Relaxed structures from a DFT study of these cases:
- interstitial O in Ru2Si (Pnma)
- O on Si's site in Ru2Si (Pnma)
- off-center O on Ru's site in Ru2Si (Pnma)

They can include metastable forms and reference structures, such as a clean host or a free molecule. Learned potentials proposed many of the starting structures, and made any amorphous part.

A periodic cell (ORu128Si64), relaxed in r2SCAN:
193
Lattice="0 0 -14.7835 -10.5343 -8.0128 -7.3918 -10.5343 8.0128 7.3918" pbc="T T T"
Si -11.599 -7.014 -19.201
Ru -12.293 -5.006 -17.99
Ru -7.02 -5.004 -17.997
Si -9.469 -5.002 -17.753
Ru -10.6 -7.006 -16.924
Ru -15.874 -3.022 -16.901
Ru -10.612 -3.004 -16.913
Ru -5.341 -3.007 -16.91
Ru -13.25 -2.999 -16.355
Ru -7.976 -3.004 -16.349
Si -12.122 -4.993 -15.507
Si -6.826 -5.001 -15.519
Si -17.45 -1.002 -15.471
Si -12.115 -1.002 -15.518
Si -6.843 -1.002 -15.506
Ru -9.662 -5.003 -15.272
Ru -14.963 -1.002 -15.275
Ru -9.661 -1.002 -15.276
Ru -4.366 -1.002 -15.255
Si -1.794 -1.002 -15.342
Ru -11.397 -6.996 -14.322
Ru -16.694 -3.006 -14.289
Ru -11.426 -2.997 -14.304
Ru -6.127 -2.993 -14.305
Si -14.236 -3.002 -14.065
Si -8.979 -2.992 -14.066
Ru -13.09 -5.011 -13.211
Ru -7.816 -4.962 -13.245
Ru -18.347 -1.002 -13.162
Ru -13.103 -1.002 -13.228
Ru -7.83 -1.002 -13.222
Ru -2.583 -1.002 -13.121
Ru -10.453 -4.978 -12.669
Ru -10.466 -1.002 -12.66
Ru -15.723 -1.002 -12.65
Ru -5.201 -1.002 -12.644
Si -11.574 -7 -11.861
Si -16.845 -3.007 -11.803
Si -11.598 -3 -11.814
Si -6.326 -3.005 -11.811
Si -16.845 1.003 -11.803
Si -11.598 0.997 -11.814
Si -6.326 1.001 -11.811
Ru -14.048 -3.01 -11.577
Ru -8.772 -2.985 -11.578
Ru -19.301 1.008 -11.572
Ru -14.048 1.007 -11.577
Ru -8.772 0.982 -11.578
Ru -3.516 1.01 -11.557
Ru -12.273 -5.01 -10.604
Ru -7.011 -5.006 -10.607
Ru -17.541 -1.002 -10.578
Ru -12.297 -1.002 -10.61
Ru -7.024 -1.002 -10.594
Ru -1.756 -1.002 -10.561
Ru -12.273 3.007 -10.604
Ru -7.011 3.003 -10.607
Si -9.457 -4.957 -10.357
Si -14.747 -1.002 -10.372
Si -9.483 -1.002 -10.365
Si -4.206 -1.002 -10.364
Si -14.73 3.017 -10.372
Si -9.457 2.954 -10.357
Si -4.213 3.007 -10.358
Ru -10.618 -6.883 -9.511
Ru -15.866 -3.017 -9.52
Ru -10.613 -2.993 -9.519
Ru -5.341 -3.002 -9.515
Ru -15.866 1.014 -9.52
Ru -10.613 0.99 -9.519
Ru -5.341 0.999 -9.515
Ru -10.618 4.88 -9.511
Ru -13.238 -3.011 -8.963
Ru -7.978 -3.01 -8.962
Ru -18.5 1.011 -8.965
Ru -13.238 1.008 -8.963
Ru -7.978 1.007 -8.962
Ru -2.705 1.008 -8.951
Ru -13.245 4.999 -8.967
Ru -7.982 4.99 -8.954
Si -12.114 -5.009 -8.103
Si -6.831 -5.005 -8.119
Si -17.376 -1.002 -8.103
Si -12.109 -1.002 -8.121
Si -6.851 -1.002 -8.113
Si -1.568 -1.002 -8.096
Si -12.114 3.006 -8.103
Si -6.831 3.002 -8.119
Ru -9.667 -5.003 -7.861
Ru -14.918 -1.002 -7.895
Ru -9.65 -1.002 -7.874
Ru -4.395 -1.002 -7.883
Ru -14.915 3.007 -7.876
Ru -9.667 2.999 -7.861
Ru -4.384 3.002 -7.867
Ru -9.629 7.011 -7.762
Ru -11.426 -7.018 -6.895
Ru -16.68 -3.012 -6.906
Ru -11.412 -3.003 -6.905
Ru -6.151 -3.001 -6.909
Ru -16.68 1.009 -6.906
Ru -11.412 1 -6.905
Ru -6.151 0.998 -6.909
Ru -11.426 5.015 -6.895
Si -14.225 -3.001 -6.673
Si -8.957 -2.994 -6.664
Si -19.466 1.008 -6.689
Si -14.225 0.998 -6.673
Si -8.957 0.99 -6.664
Si -3.702 1.002 -6.667
Si -14.216 5.007 -6.657
Si -8.949 5.008 -6.656
Ru -13.093 -5.003 -5.818
Ru -7.827 -4.996 -5.826
Ru -18.345 -1.002 -5.823
Ru -13.088 -1.002 -5.83
Ru -7.822 -1.002 -5.818
Ru -2.572 -1.002 -5.841
Ru -13.093 3 -5.818
Ru -7.827 2.993 -5.826
Ru -10.458 -5.005 -5.254
Ru -15.705 -1.002 -5.291
Ru -10.458 -1.002 -5.265
Ru -5.197 -1.002 -5.266
Ru -15.722 3.013 -5.268
Ru -10.458 3.002 -5.254
Ru -5.188 2.99 -5.259
Ru -10.452 7.011 -5.24
Si -16.824 -3.007 -4.42
Si -11.593 -3.005 -4.418
Si -6.33 -3.001 -4.419
Si -16.824 1.003 -4.42
Si -11.593 1.001 -4.418
Si -6.33 0.997 -4.419
Si -11.599 5.01 -4.417
Ru -14.05 -3.006 -4.18
Ru -8.78 -3.001 -4.178
Ru -14.05 1.003 -4.18
Ru -8.78 0.998 -4.178
Ru -3.484 0.978 -4.18
Ru -19.295 1.092 -4.22
Ru -14.05 5 -4.165
Ru -8.767 5.001 -4.181
Si -19.711 -1.002 -3.413
Ru -17.439 -1.002 -3.177
Ru -12.291 -1.002 -3.218
Ru -7.023 -1.002 -3.206
Ru -1.763 -1.002 -3.219
Ru -12.293 3.003 -3.207
Ru -7.02 3.001 -3.213
Si -14.74 -1.002 -2.976
Si -9.479 -1.002 -2.974
Si -4.24 -1.002 -2.972
Si -14.747 3.002 -2.966
Si -9.469 2.999 -2.97
Si -4.195 2.993 -2.981
Si -9.46 7.011 -2.979
Ru -15.874 1.019 -2.117
Ru -10.612 1.001 -2.13
Ru -5.341 1.004 -2.126
Ru -10.6 5.003 -2.14
Ru -18.516 1.02 -1.562
Ru -13.25 0.996 -1.571
Ru -7.976 1 -1.566
Ru -2.711 1.01 -1.575
Ru -13.24 5.001 -1.559
Ru -7.966 4.998 -1.574
Si -12.122 2.99 -0.723
Si -6.826 2.997 -0.736
Ru -14.918 3.008 -0.476
Ru -9.662 3 -0.488
Ru -4.381 3.003 -0.485
Ru -9.637 7.011 -0.508
Ru -16.694 1.003 0.494
Ru -11.426 0.994 0.479
Ru -6.127 0.99 0.478
Ru -11.397 4.993 0.461
Si -19.483 1.002 0.735
Si -14.236 0.999 0.719
Si -8.979 0.989 0.717
Si -3.681 1.003 0.735
Si -14.236 5.008 0.725
Si -8.931 5.002 0.703
Ru -7.816 2.959 1.538
Ru -13.09 3.008 1.573
Ru -10.488 7.011 2.03
Ru -15.722 3.02 2.133
Ru -10.453 2.975 2.114
Ru -5.187 2.997 2.124
Si -11.574 4.997 2.922
Ru -8.761 4.917 3.172
Ru -14.018 5.032 3.212
O -10.426 7.011 5.109

A periodic cell (ORu128Si63), relaxed in r2SCAN:
192
Lattice="0 0 -14.7835 -10.5343 -8.0128 -7.3918 -10.5343 8.0128 7.3918" pbc="T T T"
Si -11.595 -7.011 -19.205
Ru -12.291 -5.009 -17.997
Ru -7.025 -5.011 -17.992
Si -9.476 -5.007 -17.759
Ru -10.606 -7.007 -16.916
Ru -15.876 -3.005 -16.908
Ru -10.609 -3.005 -16.911
Ru -5.338 -3.005 -16.919
Ru -13.243 -3.005 -16.355
Ru -7.976 -3.005 -16.36
Si -12.108 -5 -15.512
Si -6.845 -5.008 -15.51
Si -17.379 -1.002 -15.496
Si -12.108 -1.01 -15.512
Si -6.845 -1.002 -15.51
Si -1.575 -0.994 -15.505
Ru -9.651 -5.007 -15.269
Ru -14.927 -1.009 -15.273
Ru -9.651 -1.002 -15.269
Ru -4.393 -1.004 -15.263
Ru -11.411 -7.008 -14.313
Ru -16.675 -3.005 -14.292
Ru -11.406 -3.005 -14.295
Ru -6.16 -3.005 -14.303
Si -14.218 -3.005 -14.063
Si -8.949 -3.005 -14.065
Ru -13.089 -5.005 -13.216
Ru -7.828 -5.015 -13.216
Ru -18.36 -1.004 -13.209
Ru -13.089 -1.004 -13.216
Ru -7.828 -0.995 -13.216
Ru -2.56 -1.007 -13.214
Ru -10.46 -5.02 -12.654
Ru -15.726 -0.993 -12.652
Ru -10.46 -0.989 -12.654
Ru -5.194 -1.01 -12.651
Si -11.597 -7.021 -11.807
Si -16.865 -3.005 -11.808
Si -11.589 -3.005 -11.81
Si -6.332 -3.005 -11.808
Si -16.854 1.011 -11.807
Si -11.597 1.012 -11.807
Si -6.32 0.997 -11.807
Ru -14.048 -3.005 -11.574
Ru -8.786 -3.005 -11.578
Ru -19.31 1.001 -11.575
Ru -14.032 1.019 -11.575
Ru -8.77 0.998 -11.566
Ru -3.516 0.998 -11.574
Ru -12.255 3.073 -10.656
Ru -12.289 -5.011 -10.605
Ru -7.025 -5.005 -10.597
Ru -17.558 -1.001 -10.598
Ru -12.289 -0.998 -10.605
Ru -7.025 -1.004 -10.597
Ru -1.752 -1.002 -10.604
Ru -7.014 3.002 -10.596
Si -9.478 -5.008 -10.361
Si -14.745 -0.994 -10.372
Si -9.478 -1.002 -10.361
Si -4.207 -1.002 -10.359
Si -14.739 3.014 -10.357
Si -9.475 3.016 -10.4
Si -4.211 3.001 -10.366
Ru -10.612 -7.027 -9.528
Ru -15.876 -3.005 -9.519
Ru -10.611 -3.005 -9.52
Ru -5.34 -3.005 -9.517
Ru -15.873 1.004 -9.518
Ru -10.612 1.018 -9.528
Ru -5.341 0.995 -9.514
Ru -10.622 5.008 -9.538
Ru -13.243 -3.005 -8.965
Ru -7.978 -3.005 -8.961
Ru -18.51 0.996 -8.954
Ru -13.238 1.022 -8.977
Ru -7.975 1.006 -8.958
Ru -2.705 0.999 -8.96
Ru -7.983 5.008 -8.951
Ru -13.254 5.008 -8.909
Si -12.12 -5.015 -8.117
Si -6.844 -5.01 -8.115
Si -17.368 -1.002 -8.11
Si -12.12 -0.994 -8.117
Si -6.844 -1 -8.115
Si -1.552 -1.016 -8.134
Si -12.11 2.997 -8.114
Si -6.845 3.005 -8.104
Ru -9.663 -5.018 -7.882
Ru -14.914 -0.998 -7.883
Ru -9.663 -0.992 -7.882
Ru -4.39 -1.002 -7.872
Ru -14.928 3.007 -7.871
Ru -9.653 3.021 -7.891
Ru -4.393 3.012 -7.881
Ru -9.653 6.995 -7.891
Ru -11.414 -7.014 -6.905
Ru -16.671 -3.005 -6.897
Ru -11.417 -3.005 -6.91
Ru -6.145 -3.005 -6.913
Ru -16.671 1.008 -6.907
Ru -11.414 1.004 -6.905
Ru -6.147 0.993 -6.894
Ru -11.4 5.008 -6.901
Si -14.219 -3.005 -6.673
Si -8.964 -3.005 -6.677
Si -19.504 0.996 -6.66
Si -14.214 1.004 -6.678
Si -8.964 1.011 -6.672
Si -3.709 1.029 -6.68
Si -14.25 5.008 -6.643
Si -8.955 5.008 -6.647
Ru -2.546 -0.956 -5.859
Ru -13.093 -5.01 -5.824
Ru -7.826 -5.008 -5.828
Ru -18.356 -0.997 -5.826
Ru -13.093 -1 -5.824
Ru -7.826 -1.002 -5.828
Ru -13.095 3.01 -5.822
Ru -7.826 3.007 -5.817
Ru -10.46 -5.006 -5.266
Ru -15.725 -0.992 -5.268
Ru -10.46 -1.003 -5.266
Ru -5.174 -1.034 -5.256
Ru -15.729 3.013 -5.259
Ru -10.459 3.005 -5.267
Ru -5.192 2.996 -5.26
Ru -10.459 7.011 -5.267
Si -16.816 -3.005 -4.408
Si -11.592 -3.005 -4.417
Si -6.34 -3.005 -4.414
Si -16.854 1.006 -4.415
Si -11.595 1.001 -4.421
Si -6.319 0.992 -4.415
Si -11.575 5.008 -4.402
Ru -14.052 -3.005 -4.182
Ru -8.784 -3.005 -4.188
Ru -19.304 1.005 -4.174
Ru -14.05 1.005 -4.182
Ru -8.776 1.002 -4.183
Ru -3.498 0.984 -4.183
Ru -14.037 5.008 -4.166
Ru -8.79 5.008 -4.157
Ru -1.721 -1.069 -3.264
Ru -17.548 -0.998 -3.205
Ru -12.291 -1.001 -3.214
Ru -7.025 -0.999 -3.209
Ru -12.286 3.005 -3.213
Ru -7.023 3.004 -3.207
Si -14.745 -0.998 -2.975
Si -9.476 -1.003 -2.976
Si -4.205 -1.011 -2.965
Si -14.741 3.005 -2.967
Si -9.482 3.006 -2.974
Si -4.211 2.998 -2.981
Si -9.482 7.01 -2.974
Ru -15.875 1.008 -2.123
Ru -10.606 0.998 -2.132
Ru -5.339 0.999 -2.127
Ru -10.621 5.008 -2.085
Ru -18.509 0.997 -1.566
Ru -13.239 1.004 -1.568
Ru -7.975 1.007 -1.562
Ru -2.703 0.981 -1.585
Ru -13.249 5.008 -1.549
Ru -7.983 5.008 -1.538
Si -12.086 3.019 -0.742
Si -6.833 3.005 -0.718
Ru -14.925 3.005 -0.48
Ru -9.653 3.007 -0.494
Ru -4.379 3.001 -0.491
Ru -9.653 7.009 -0.494
Ru -16.682 1.01 0.498
Ru -11.411 0.999 0.471
Ru -6.137 0.996 0.485
Ru -11.46 5.008 0.579
Si -19.498 0.993 0.72
Si -14.243 0.974 0.712
Si -8.97 1.007 0.732
Si -3.68 0.999 0.714
Si -14.216 5.008 0.753
Si -9.036 5.008 0.781
Ru -13.08 2.959 1.533
Ru -7.822 3 1.566
Ru -15.708 3.038 2.136
Ru -10.457 2.961 2.103
Ru -5.191 2.995 2.124
Ru -10.457 7.055 2.103
Ru -13.951 5.008 3.21
Ru -8.717 5.008 3.204
O -11.884 5.008 3.513
Si -9.475 7 4.383

A periodic cell (ORu128Si63), relaxed in r2SCAN:
192
Lattice="0 0 -14.7835 -10.5343 -8.0128 -7.3918 -10.5343 8.0128 7.3918" pbc="T T T"
Si -11.597 -7.01 -19.211
Ru -12.297 -5.006 -17.999
Ru -7.023 -5.012 -17.995
Si -9.476 -5.01 -17.763
Ru -10.608 -7.008 -16.922
Ru -15.869 -3.004 -16.903
Ru -10.606 -3.013 -16.912
Ru -5.329 -3 -16.934
Ru -7.971 -3.005 -16.363
Ru -13.233 -2.989 -16.348
Si -12.109 -4.994 -15.515
Si -6.84 -5.009 -15.512
Si -17.377 -1.001 -15.492
Si -12.095 -0.975 -15.481
Si -6.845 -0.997 -15.512
Si -1.566 -0.999 -15.518
Ru -9.651 -5.008 -15.27
Ru -14.93 -1.006 -15.269
Ru -9.65 -1.004 -15.277
Ru -4.396 -1.005 -15.265
Ru -11.413 -7.001 -14.317
Ru -16.672 -3.007 -14.289
Ru -11.401 -2.999 -14.295
Ru -6.156 -3.004 -14.311
Si -14.218 -3.003 -14.064
Si -8.946 -3.005 -14.069
Ru -13.086 -5 -13.218
Ru -7.827 -5.009 -13.216
Ru -18.361 -1.005 -13.212
Ru -13.093 -1.002 -13.209
Ru -7.827 -1.002 -13.217
Ru -2.561 -1.008 -13.224
Ru -10.458 -5.019 -12.655
Ru -10.463 -0.998 -12.656
Ru -5.197 -1.006 -12.653
Ru -15.728 -0.995 -12.646
Si -11.599 -7.014 -11.809
Si -16.86 -3.008 -11.808
Si -11.592 -3.007 -11.811
Si -6.34 -2.996 -11.814
Si -16.852 1.007 -11.801
Si -11.591 1.021 -11.797
Si -6.346 1 -11.82
Ru -14.05 -3.005 -11.573
Ru -8.792 -3.004 -11.575
Ru -19.31 0.999 -11.58
Ru -14.043 1.008 -11.563
Ru -8.816 1.03 -11.601
Ru -3.517 0.997 -11.582
Ru -12.289 -5.013 -10.602
Ru -7.021 -5 -10.598
Ru -17.562 -1.004 -10.599
Ru -12.288 -1 -10.607
Ru -7.051 -0.989 -10.606
Ru -1.752 -1.001 -10.617
Ru -12.32 3.01 -10.578
Ru -6.983 3.001 -10.593
Si -9.476 -5.007 -10.362
Si -14.744 -1.001 -10.359
Si -9.495 -0.987 -10.372
Si -4.205 -1.001 -10.362
Si -14.778 3.01 -10.371
Si -4.219 3 -10.378
Si -9.393 3.001 -10.325
Ru -10.625 4.974 -9.554
Ru -10.604 -7.031 -9.534
Ru -15.878 -3.005 -9.517
Ru -10.613 -3.001 -9.52
Ru -5.349 -2.99 -9.524
Ru -15.879 0.996 -9.506
Ru -10.619 1.014 -9.513
Ru -5.344 0.986 -9.522
Ru -13.245 -3.005 -8.962
Ru -7.982 -3.005 -8.963
Ru -18.513 0.998 -8.956
Ru -7.977 1.012 -8.962
Ru -2.71 1.007 -8.969
Ru -13.246 0.976 -8.946
Ru -13.249 5.024 -8.922
Ru -7.976 4.998 -8.948
Si -1.56 -0.987 -8.155
Si -12.129 -5.023 -8.116
Si -6.842 -5.007 -8.117
Si -17.377 -1.001 -8.11
Si -12.106 -1.009 -8.109
Si -6.842 -1.001 -8.124
Si -12.129 2.987 -8.09
Si -6.839 3.001 -8.097
Ru -9.669 -5.019 -7.886
Ru -14.929 -1.012 -7.866
Ru -9.657 -0.994 -7.883
Ru -4.386 -1.002 -7.866
Ru -14.916 3.006 -7.875
Ru -9.663 3.016 -7.863
Ru -4.387 3.011 -7.887
Ru -9.654 6.983 -7.908
Ru -11.413 -7.018 -6.91
Ru -16.673 -3.006 -6.896
Ru -11.415 -3.012 -6.907
Ru -6.147 -3.003 -6.917
Ru -16.678 1.009 -6.903
Ru -11.412 1 -6.892
Ru -6.141 0.987 -6.899
Ru -11.402 5.005 -6.909
Si -14.221 -3.017 -6.672
Si -8.963 -3.007 -6.678
Si -19.502 0.998 -6.658
Si -14.229 1.001 -6.659
Si -8.956 1.006 -6.674
Si -3.698 1.027 -6.682
Si -14.249 5.005 -6.644
Si -8.954 5.007 -6.646
Ru -2.535 -0.967 -5.857
Ru -13.096 -5.015 -5.826
Ru -7.833 -5.01 -5.833
Ru -18.348 -0.996 -5.821
Ru -13.092 -1.004 -5.82
Ru -7.822 -1.001 -5.827
Ru -13.094 3.007 -5.81
Ru -7.823 3.002 -5.813
Ru -10.464 -5.009 -5.266
Ru -15.721 -0.988 -5.257
Ru -10.457 -1.003 -5.267
Ru -5.165 -1.041 -5.25
Ru -15.729 3.016 -5.262
Ru -5.187 2.989 -5.265
Ru -10.459 7.006 -5.275
Ru -10.456 3.005 -5.246
Si -16.804 -3 -4.403
Si -11.591 -3.002 -4.416
Si -6.345 -3.004 -4.419
Si -16.843 1.01 -4.407
Si -11.581 1.003 -4.404
Si -6.325 0.987 -4.422
Si -11.583 5.006 -4.412
Ru -14.049 -3.003 -4.179
Ru -8.787 -3.007 -4.19
Ru -19.294 1.007 -4.174
Ru -14.039 1.005 -4.171
Ru -8.787 1.005 -4.178
Ru -3.493 0.986 -4.192
Ru -14.041 5.011 -4.175
Ru -8.781 5.002 -4.162
Ru -1.679 -1.095 -3.3
Ru -17.544 -0.99 -3.195
Ru -12.278 -0.997 -3.202
Ru -7.033 -1 -3.21
Ru -12.291 3.009 -3.201
Ru -7.008 3.001 -3.206
Si -14.732 -0.998 -2.964
Si -9.484 -1.002 -2.977
Si -4.161 -1.02 -2.968
Si -14.747 3.012 -2.972
Si -4.214 2.995 -2.986
Si -9.486 7.008 -2.983
Si -9.459 3.011 -2.933
Ru -15.866 1.014 -2.117
Ru -10.603 1.01 -2.111
Ru -5.331 0.982 -2.14
Ru -10.622 5.011 -2.1
Ru -18.504 1 -1.565
Ru -7.969 1.016 -1.572
Ru -2.695 0.958 -1.603
Ru -13.259 5.015 -1.565
Ru -13.231 1.004 -1.549
Ru -7.983 5.008 -1.54
Si -12.109 3.014 -0.726
Si -6.84 3.01 -0.708
Ru -14.92 3.015 -0.482
Ru -9.673 3.021 -0.452
Ru -4.379 2.989 -0.505
Ru -9.652 7.014 -0.496
Ru -16.683 1.013 0.502
Ru -11.38 1.039 0.538
Ru -6.145 1.002 0.483
Ru -11.467 5.034 0.495
Si -19.502 0.986 0.713
Si -14.249 0.976 0.717
Si -8.936 0.995 0.695
Si -3.677 0.997 0.702
Si -14.215 5.011 0.753
Si -9.031 5.03 0.782
Ru -13.108 2.957 1.548
Ru -7.858 3.012 1.577
Ru -15.722 3.033 2.128
Ru -5.198 2.998 2.112
Ru -10.444 7.073 2.091
Ru -10.549 3.205 2.231
Ru -13.912 4.995 3.202
Ru -8.694 5.02 3.222
O -11.733 4.755 3.446
Si -9.479 6.999 4.377

A periodic cell (ORu127Si64), relaxed in r2SCAN:
192
Lattice="0 0 -14.7835 -10.5343 -8.0128 -7.3918 -10.5343 8.0128 7.3918" pbc="T T T"
Si -11.594 -7.015 -19.197
Ru -12.29 -4.999 -18.004
Ru -7.026 -5.011 -17.992
Si -9.478 -5.012 -17.744
Ru -5.338 -2.986 -16.97
Ru -10.612 -7.005 -16.909
Ru -15.874 -2.998 -16.919
Ru -10.618 -3.01 -16.896
Ru -13.243 -3 -16.355
Ru -7.978 -3.025 -16.349
Si -12.113 -5.004 -15.504
Si -6.84 -5.02 -15.503
Si -17.371 -1.002 -15.498
Si -12.111 -1.002 -15.509
Si -6.872 -1.002 -15.503
Si -1.573 -1.002 -15.485
Ru -9.671 -5.019 -15.257
Ru -14.924 -1.002 -15.27
Ru -9.654 -1.002 -15.257
Ru -4.408 -1.002 -15.237
Ru -11.447 -7.026 -14.291
Ru -16.671 -3.015 -14.291
Ru -11.417 -3 -14.293
Ru -6.143 -3.007 -14.32
Si -14.219 -2.994 -14.059
Si -8.96 -3.007 -14.062
Ru -13.101 -4.997 -13.217
Ru -7.829 -5.012 -13.216
Ru -18.361 -1.002 -13.213
Ru -13.092 -1.002 -13.21
Ru -7.825 -1.002 -13.208
Ru -2.562 -1.002 -13.213
Ru -10.462 -5.002 -12.655
Ru -15.729 -1.002 -12.655
Ru -10.464 -1.002 -12.64
Ru -5.191 -1.002 -12.645
Si -11.537 -7.003 -11.785
Si -16.854 -3.011 -11.811
Si -11.599 -3.012 -11.8
Si -6.336 -3.006 -11.83
Si -16.854 1.007 -11.811
Si -11.599 1.009 -11.8
Si -6.336 1.002 -11.83
Ru -14.057 -3.004 -11.57
Ru -8.781 -3.004 -11.576
Ru -19.314 0.997 -11.566
Ru -14.057 1.001 -11.57
Ru -8.781 1.001 -11.576
Ru -3.51 0.997 -11.584
Ru -12.306 -5.017 -10.597
Ru -7.024 -5.011 -10.603
Ru -17.553 -1.002 -10.602
Ru -12.298 -1.002 -10.6
Ru -7.008 -1.002 -10.592
Ru -1.752 -1.002 -10.596
Ru -12.306 3.013 -10.597
Ru -7.024 3.008 -10.603
Si -9.473 -5.004 -10.362
Si -14.751 -1.002 -10.363
Si -9.458 -1.002 -10.352
Si -14.746 3.013 -10.385
Si -9.473 3 -10.362
Si -4.208 3.012 -10.383
Si -4.201 -1.002 -10.331
Ru -10.599 -7.005 -9.504
Ru -15.877 -3.009 -9.519
Ru -10.607 -3 -9.52
Ru -5.345 -3.03 -9.538
Ru -15.877 1.006 -9.519
Ru -10.607 0.997 -9.52
Ru -5.345 1.026 -9.538
Ru -10.599 5.002 -9.504
Ru -13.236 -2.997 -8.956
Ru -7.966 -2.989 -8.963
Ru -18.513 0.997 -8.954
Ru -13.236 0.994 -8.956
Ru -7.966 0.986 -8.963
Ru -2.707 1.025 -8.985
Ru -13.241 5.017 -8.963
Ru -7.965 5.005 -8.951
Si -12.099 -5.005 -8.12
Si -6.842 -4.988 -8.104
Si -17.378 -1.002 -8.109
Si -12.082 -1.002 -8.111
Si -6.81 -1.002 -8.073
Si -1.619 -1.002 -8.108
Si -12.099 3.002 -8.12
Si -6.842 2.985 -8.104
Ru -9.644 -4.999 -7.874
Ru -14.924 -1.002 -7.882
Ru -9.632 -1.002 -7.862
Ru -4.364 -1.002 -7.925
Ru -14.92 3.006 -7.895
Ru -9.644 2.996 -7.874
Ru -4.39 3.03 -7.892
Ru -9.655 7.011 -7.876
Ru -11.415 -7.008 -6.905
Ru -16.677 -3.003 -6.903
Ru -11.393 -3.01 -6.902
Ru -6.145 -3.028 -6.903
Ru -16.677 1 -6.903
Ru -11.393 1.007 -6.902
Ru -6.145 1.025 -6.903
Ru -11.415 5.005 -6.905
Si -14.225 -3.003 -6.675
Si -8.926 -3 -6.673
Si -19.513 0.992 -6.667
Si -14.225 1 -6.675
Si -8.926 0.996 -6.673
Si -3.69 1.028 -6.738
Si -14.223 5.003 -6.678
Si -8.963 5.009 -6.668
Ru -13.096 -5.005 -5.832
Ru -7.832 -5.017 -5.811
Ru -18.369 -1.002 -5.823
Ru -13.079 -1.002 -5.83
Ru -7.759 -1.002 -5.771
Ru -2.597 -1.002 -5.773
Ru -13.096 3.002 -5.832
Ru -7.832 3.013 -5.811
Ru -10.464 -5.023 -5.262
Ru -15.725 -1.002 -5.264
Ru -10.419 -1.002 -5.268
Ru -15.729 3.008 -5.274
Ru -10.464 3.02 -5.262
Ru -5.201 2.973 -5.267
Ru -10.46 7.011 -5.262
O -4.342 -1.002 -4.654
Si -16.861 -3.004 -4.421
Si -11.581 -2.998 -4.423
Si -6.419 -2.982 -4.448
Si -16.861 1.001 -4.421
Si -11.581 0.995 -4.423
Si -6.419 0.979 -4.448
Si -11.594 5.012 -4.413
Ru -14.04 -3.002 -4.189
Ru -8.831 -3.014 -4.183
Ru -19.318 1.003 -4.18
Ru -14.04 0.999 -4.189
Ru -8.831 1.011 -4.183
Ru -3.447 0.997 -4.216
Ru -14.045 5.013 -4.192
Ru -8.779 5.012 -4.175
Ru -17.56 -1.002 -3.21
Ru -12.272 -1.002 -3.221
Ru -7.076 -1.002 -3.202
Ru -1.718 -1.002 -3.171
Ru -12.29 2.996 -3.221
Ru -7.026 3.008 -3.208
Si -14.73 -1.002 -2.976
Si -14.743 2.997 -2.991
Si -9.478 3.008 -2.961
Si -4.211 2.997 -2.993
Si -9.477 7.011 -2.969
Si -9.47 -1.002 -2.948
Si -4.191 -1.002 -2.894
Ru -5.338 0.983 -2.187
Ru -15.874 0.995 -2.135
Ru -10.618 1.006 -2.113
Ru -10.612 5.002 -2.126
Ru -18.5 1.005 -1.559
Ru -13.243 0.997 -1.572
Ru -7.978 1.022 -1.565
Ru -2.707 0.992 -1.571
Ru -13.241 4.985 -1.593
Ru -7.978 5.013 -1.562
Si -12.113 3.001 -0.72
Si -6.84 3.017 -0.719
Ru -14.924 2.98 -0.5
Ru -9.671 3.015 -0.474
Ru -4.386 3.004 -0.504
Ru -9.681 7.011 -0.495
Ru -16.671 1.012 0.493
Ru -11.417 0.996 0.491
Ru -6.143 1.004 0.464
Ru -11.447 5.023 0.493
Si -19.498 1.001 0.724
Si -14.219 0.991 0.725
Si -8.96 1.004 0.722
Si -3.689 1.007 0.714
Si -14.224 4.981 0.654
Si -8.979 5.018 0.725
Ru -13.101 2.994 1.567
Ru -7.829 3.009 1.567
Ru -15.735 3.037 2.125
Ru -10.462 2.999 2.128
Ru -5.194 3.002 2.118
Ru -10.475 7.011 2.122
Si -11.537 4.999 2.999
Ru -13.981 5.013 3.176
Ru -8.784 5.007 3.212
Si -9.472 7.011 4.417
